Relaxed point defects in Mg2Ge3O8 (P4332)

Each is one defect in a periodic cell, named by the atoms that it adds and removes. Nearby atoms may have rearranged, and its site needn't be the most stable one. Unless it was free, the lattice is the bulk crystal's, which may come from another functional.

One Ge vacancy (Ge23Mg16O64, net moment 2 μB), relaxed in r2SCAN:
103
Lattice="-8.25 -8.25 0 0 8.25 8.25 -8.25 0 -8.25" pbc="T T T"
Mg -14.414 -6.185 -6.273
Mg -10.35 -2.098 -6.062
O -11.542 -3.368 -5.216
Ge -9.303 1.017 -5.18
Ge -11.383 -5.182 -5.113
O -13.33 -5.1 -5.062
Ge -13.431 -3.172 -5.071
O -7.458 1.097 -5.149
O -9.384 -0.861 -4.876
Mg -8.316 -4.123 -4.157
Mg -12.42 -0.074 -4.076
Mg -8.185 4.043 -4.025
Ge -7.104 1.023 -3.381
O -11.604 -5.341 -3.282
O -13.645 -3.355 -3.266
O -9.128 0.956 -3.19
O -5.327 1.082 -3.237
Ge -9.258 -0.984 -3.058
O -7.057 2.785 -3.009
Ge -13.411 -5.229 -2.898
O -9.07 -2.793 -2.916
O -11.147 -0.855 -2.824
O -7.351 -0.668 -2.807
Mg -6.119 -2.031 -2.065
Mg -10.398 2.024 -2.08
Mg -10.404 -6.153 -1.997
Mg -14.501 -2.163 -1.981
O -9.108 -4.89 -1.193
O -4.952 3.073 -1.18
O -9.346 -1.087 -1.113
Ge -7.218 -5.142 -1.046
Ge -9.256 -3.083 -1.037
Ge -3.053 -1.076 -1.006
Ge -11.369 -1.041 -1.022
O -9.484 3.242 -1.012
Ge -9.274 4.96 -0.959
O -7.293 -3.171 -0.942
O -11.058 -2.89 -0.887
O -13.179 -1.207 -0.838
O -4.877 -1.204 -0.814
O -11.211 0.813 -0.756
O -2.934 0.804 -0.759
O -7.378 5.071 -0.724
O -7.544 1.75 -0.432
Mg -8.271 -8.165 -0.003
Mg -12.288 -4.108 0.038
Mg -12.281 4.059 -0.035
Mg -8.307 -0.144 0.216
O -6.892 2.494 0.312
O -7.098 -4.989 0.763
O -9.007 -2.896 0.853
O -6.923 -1.242 0.935
Ge -13.383 -1.008 1.045
O -11.434 -0.985 0.973
O -3.167 -0.972 0.999
Ge -3.108 1.011 1.029
O -9.109 5.299 0.98
Ge -7.331 5.443 1.039
O -6.978 7.211 0.965
Ge -7.202 -3.128 1.068
O -5.231 -3.066 1.137
Ge -5.105 -1.117 1.069
Ge -11.327 1.033 1.051
O -5.307 5.252 1.106
O -4.954 0.703 1.236
O -13.198 0.781 1.175
O -3.224 2.818 1.249
O -1.238 0.887 1.281
O -11.501 2.821 1.258
O -9.482 0.826 1.359
Mg -10.265 -2.112 2.136
Mg -6.129 1.846 2.206
O -7.084 4.869 2.73
O -7.06 -3.298 2.871
O -3.289 4.886 2.917
O -5.052 6.938 2.923
O -5.013 -1.356 2.967
O -11.269 1.063 3.034
O -3.002 1.089 3.047
Ge -5.178 5.12 3.046
Ge -3.067 3.084 3.103
O -5.089 3.175 3.149
Ge -9.331 0.993 3.179
O -7.513 1.127 3.304
O -9.558 2.876 3.266
O -1.256 2.9 3.269
O -9.422 -0.905 3.418
Mg -4.086 8.123 4.16
O -5.365 4.978 4.855
O -5.429 1.209 4.958
O -3.378 2.949 4.952
O -9.204 0.925 5.128
Ge -5.18 3.098 5.145
Ge -9.255 -1.117 5.234
Ge -7.234 0.994 5.189
O -7.143 3.004 5.233
O -7.376 -0.809 5.36
O -0.79 5.328 5.417
O -2.893 7.278 5.43
O -5.328 3.255 6.952
O -7.337 1.299 7.051
O -1.105 7.124 7.162
O -2.831 5.344 7.402
